Relaxed structures: P4/nmm LaSF(001) on Pnma LaYO3(100)

6 cells of LaSF(001) on 2 of LaYO3(100), with [110] along [001]; the film is strained by +2.7% and −0.9% in the plane and −0.9% along its normal. The learned potential PET-MAD placed the film on the substrate, for up to three pairs of terminations. DFT then relaxed up to 6 Å on each side of the interface, with the rest of the substrate held and the rest of the film rigid, and the same atoms of each slab alone.

The interface (36 F, 60 La, 72 O, 36 S and 24 Y atoms), relaxed in r2SCAN+rVV10:
228
Lattice="5.8676 0 0 0 16.9742 0 0 0 50.4" pbc="T T F"
O 5.118 0.135 6.547
O 5.119 4.106 6.549
O 5.118 8.622 6.547
O 5.119 12.593 6.549
O 2.282 2.12 7.014
O 2.282 10.607 7.014
La 5.817 6.365 7.198
La 5.817 14.852 7.198
Y 3.102 0.098 7.408
Y 3.101 4.144 7.409
Y 3.102 8.585 7.408
Y 3.101 12.631 7.409
La 0.062 2.122 7.501
La 0.062 10.609 7.501
O 3.574 6.364 7.619
O 3.574 14.851 7.619
O 1.266 4.877 8.571
O 1.265 7.856 8.568
O 1.266 13.364 8.571
O 1.265 16.343 8.568
O 4.008 0.545 9.28
O 4.009 3.692 9.28
O 4.008 9.032 9.28
O 4.009 12.179 9.28
O 0.772 2.121 9.958
La 2.799 6.365 10.043
O 0.772 10.609 9.958
La 2.799 14.852 10.043
Y 0.029 0.01 10.362
Y 0.031 4.232 10.363
Y 0.029 8.497 10.362
Y 0.031 12.719 10.363
La 3.021 2.121 10.723
O 5.147 6.366 10.663
La 3.021 10.608 10.723
O 5.147 14.853 10.663
O 1.808 4.83 11.566
O 1.808 7.901 11.566
O 1.808 13.317 11.566
O 1.808 16.388 11.566
O 4.741 0.587 12.247
O 4.741 3.657 12.247
O 4.741 9.074 12.247
O 4.741 12.144 12.247
O 2.17 2.122 13.062
La 0.093 6.365 13.123
O 2.17 10.609 13.062
La 0.093 14.852 13.123
Y 2.934 0 13.425
Y 2.934 4.244 13.425
Y 2.934 8.487 13.425
Y 2.934 12.731 13.425
La 5.774 2.122 13.727
La 5.774 10.609 13.727
O 3.697 6.365 13.789
O 3.697 14.852 13.789
O 1.126 4.83 14.603
O 1.126 7.901 14.603
O 1.126 13.317 14.603
O 1.126 16.388 14.603
O 4.06 0.587 15.284
O 4.06 3.657 15.284
O 4.06 9.074 15.284
O 4.06 12.144 15.284
O 0.764 2.122 16.099
O 0.764 10.609 16.099
La 2.841 6.365 16.161
La 2.841 14.852 16.161
Y 0 0 16.463
Y 0 4.244 16.463
Y 0 8.487 16.463
Y 0 12.731 16.463
La 3.027 2.122 16.765
O 5.104 6.365 16.826
La 3.027 10.609 16.765
O 5.104 14.852 16.826
O 1.808 4.83 17.641
O 1.808 7.901 17.641
O 1.808 13.317 17.641
O 1.808 16.388 17.641
O 4.741 0.587 18.322
O 4.741 3.657 18.322
O 4.741 9.074 18.322
O 4.741 12.144 18.322
O 2.244 2.135 19.115
O 2.232 10.645 19.248
La 5.866 14.968 19.312
La 0.033 6.357 19.404
Y 3.003 12.769 19.441
Y 2.915 0.036 19.479
Y 2.925 4.258 19.453
Y 2.929 8.483 19.482
La 0.01 2.148 19.72
O 3.548 6.363 19.795
La 5.778 10.542 19.797
O 3.561 14.903 19.768
O 0.926 16.765 20.432
O 0.958 4.491 20.482
O 1.282 8.006 20.876
O 4.514 12.103 21.051
O 4.183 9.232 21.259
O 1.855 13.005 21.346
O 3.808 3.759 21.507
O 3.814 0.436 21.551
O 5.465 14.819 21.816
O 5.295 6.331 21.891
O 0.525 2.103 22.157
La 2.964 6.317 22.27
La 3.097 14.876 22.295
Y 5.791 4.31 22.422
La 3.006 10.934 22.428
Y 5.844 16.882 22.42
Y 5.745 8.41 22.591
O 0.744 10.572 22.554
Y 0.04 12.795 22.581
La 2.735 2.143 22.742
O 1.721 4.708 23.596
O 1.703 16.309 23.609
O 4.021 13.19 23.689
O 4.024 7.666 23.8
S 4.465 4.46 24.946
S 4.478 16.405 24.929
S 1.227 7.777 24.995
S 1.261 13.165 25.055
S 4.214 10.459 25.158
S 1.504 1.988 25.42
La 1.455 4.812 25.823
La 1.459 16.136 25.828
La 4.241 7.626 25.932
La 4.244 13.279 25.904
La 1.284 10.447 26.135
La 4.414 1.971 26.378
F 2.832 6.203 27.482
F 5.773 6.202 27.522
F 2.853 14.709 27.47
F 5.765 14.706 27.52
F 2.93 0.473 27.64
F 2.931 3.467 27.649
F 2.759 9.034 27.585
F 5.738 9.058 27.601
F 2.776 11.884 27.579
F 5.728 11.862 27.594
F 5.844 0.501 27.66
F 5.84 3.437 27.671
La 1.353 7.602 29.14
La 1.356 13.319 29.128
La 1.425 1.976 29.177
La 4.341 4.847 29.175
La 4.277 10.463 29.171
La 4.343 16.07 29.174
S 4.315 1.975 29.97
S 1.381 4.804 29.97
S 4.315 7.633 29.97
S 1.381 10.462 29.97
S 4.315 13.291 29.97
S 1.381 16.12 29.97
S 1.382 1.975 32.07
S 4.316 4.804 32.07
S 1.382 7.633 32.07
S 4.316 10.462 32.07
S 1.382 13.291 32.07
S 4.316 16.12 32.07
La 4.315 1.974 32.88
La 1.381 4.803 32.88
La 4.315 7.632 32.88
La 1.381 10.461 32.88
La 4.315 13.29 32.88
La 1.381 16.119 32.88
F 2.848 0.56 34.457
F 5.781 0.56 34.455
F 2.847 3.389 34.455
F 5.781 3.389 34.457
F 2.848 6.218 34.457
F 5.781 6.218 34.455
F 2.847 9.047 34.455
F 5.781 9.047 34.457
F 2.848 11.876 34.457
F 5.781 11.877 34.455
F 2.847 14.706 34.455
F 5.781 14.705 34.457
La 1.382 1.975 36.032
La 4.315 4.805 36.032
La 1.382 7.633 36.032
La 4.315 10.463 36.032
La 1.382 13.292 36.032
La 4.315 16.121 36.032
S 4.315 1.975 36.841
S 1.381 4.804 36.841
S 4.315 7.633 36.841
S 1.381 10.462 36.841
S 4.315 13.291 36.841
S 1.381 16.12 36.841
S 1.382 1.975 38.942
S 4.316 4.804 38.942
S 1.382 7.633 38.942
S 4.316 10.462 38.942
S 1.382 13.291 38.942
S 4.316 16.12 38.942
La 4.316 1.973 39.751
La 1.382 4.802 39.751
La 4.316 7.631 39.751
La 1.382 10.46 39.751
La 4.316 13.289 39.751
La 1.382 16.118 39.751
F 2.853 0.561 41.341
F 5.784 0.558 41.342
F 2.85 3.387 41.342
F 5.786 3.39 41.341
F 2.853 6.219 41.341
F 5.784 6.216 41.342
F 2.85 9.045 41.342
F 5.786 9.048 41.341
F 2.853 11.877 41.341
F 5.784 11.874 41.342
F 2.85 14.703 41.342
F 5.786 14.706 41.341
La 1.386 1.978 42.938
La 4.32 4.807 42.938
La 1.386 7.636 42.938
La 4.32 10.465 42.938
La 1.386 13.294 42.938
La 4.32 16.123 42.938
S 4.317 1.982 43.822
S 1.384 4.811 43.822
S 4.317 7.64 43.822
S 1.384 10.469 43.822
S 4.317 13.298 43.822
S 1.384 16.127 43.822

The strained slab of P4/nmm LaSF(001) alone (36 F, 36 La and 36 S atoms), relaxed in r2SCAN+rVV10:
108
Lattice="5.8676 0 0 0 16.9742 0 0 0 32" pbc="T T F"
S 1.355 2.099 6.666
S 4.288 4.928 6.666
S 1.355 7.757 6.666
S 4.288 10.586 6.666
S 1.355 13.415 6.666
S 4.288 16.244 6.666
La 4.289 2.098 7.551
La 1.355 4.927 7.551
La 4.289 7.756 7.551
La 1.355 10.585 7.551
La 4.289 13.414 7.551
La 1.355 16.243 7.551
F 2.822 0.683 9.127
F 5.756 0.684 9.127
F 2.822 3.513 9.127
F 5.756 3.512 9.127
F 2.822 6.341 9.127
F 5.756 6.342 9.127
F 2.822 9.171 9.127
F 5.756 9.17 9.127
F 2.822 11.999 9.127
F 5.756 12 9.127
F 2.822 14.829 9.127
F 5.756 14.828 9.127
La 1.355 2.098 10.697
La 4.289 4.927 10.697
La 1.355 7.756 10.697
La 4.289 10.585 10.697
La 1.355 13.414 10.697
La 4.289 16.243 10.697
S 4.288 2.098 11.513
S 1.355 4.927 11.513
S 4.288 7.756 11.513
S 1.355 10.585 11.513
S 4.288 13.414 11.513
S 1.355 16.243 11.513
S 1.355 2.098 13.614
S 4.289 4.927 13.614
S 1.355 7.756 13.614
S 4.289 10.585 13.614
S 1.355 13.414 13.614
S 4.289 16.243 13.614
La 4.288 2.097 14.423
La 1.354 4.926 14.423
La 4.288 7.755 14.423
La 1.354 10.584 14.423
La 4.288 13.413 14.423
La 1.354 16.242 14.423
F 2.821 0.683 16
F 5.754 0.683 15.998
F 2.821 3.513 15.998
F 5.755 3.512 16
F 2.821 6.341 16
F 5.754 6.341 15.998
F 2.821 9.171 15.998
F 5.755 9.17 16
F 2.821 11.999 16
F 5.754 12 15.998
F 2.821 14.829 15.998
F 5.755 14.828 16
La 1.355 2.098 17.575
La 4.289 4.928 17.575
La 1.355 7.756 17.575
La 4.289 10.586 17.575
La 1.355 13.415 17.575
La 4.289 16.244 17.575
S 4.288 2.098 18.384
S 1.355 4.927 18.384
S 4.288 7.756 18.384
S 1.355 10.585 18.384
S 4.288 13.414 18.384
S 1.355 16.243 18.384
S 1.355 2.098 20.485
S 4.289 4.927 20.485
S 1.355 7.756 20.485
S 4.289 10.585 20.485
S 1.355 13.414 20.485
S 4.289 16.243 20.485
La 4.289 2.096 21.294
La 1.355 4.925 21.294
La 4.289 7.754 21.294
La 1.355 10.583 21.294
La 4.289 13.412 21.294
La 1.355 16.241 21.294
F 2.826 0.684 22.884
F 5.757 0.681 22.885
F 2.824 3.51 22.885
F 5.76 3.513 22.884
F 2.826 6.342 22.884
F 5.757 6.339 22.885
F 2.824 9.168 22.885
F 5.76 9.171 22.884
F 2.826 12 22.884
F 5.757 11.997 22.885
F 2.824 14.826 22.885
F 5.76 14.829 22.884
La 1.359 2.101 24.481
La 4.293 4.93 24.481
La 1.359 7.759 24.481
La 4.293 10.588 24.481
La 1.359 13.417 24.481
La 4.293 16.246 24.481
S 4.291 2.105 25.365
S 1.357 4.934 25.365
S 4.291 7.763 25.365
S 1.357 10.592 25.365
S 4.291 13.421 25.365
S 1.357 16.25 25.365
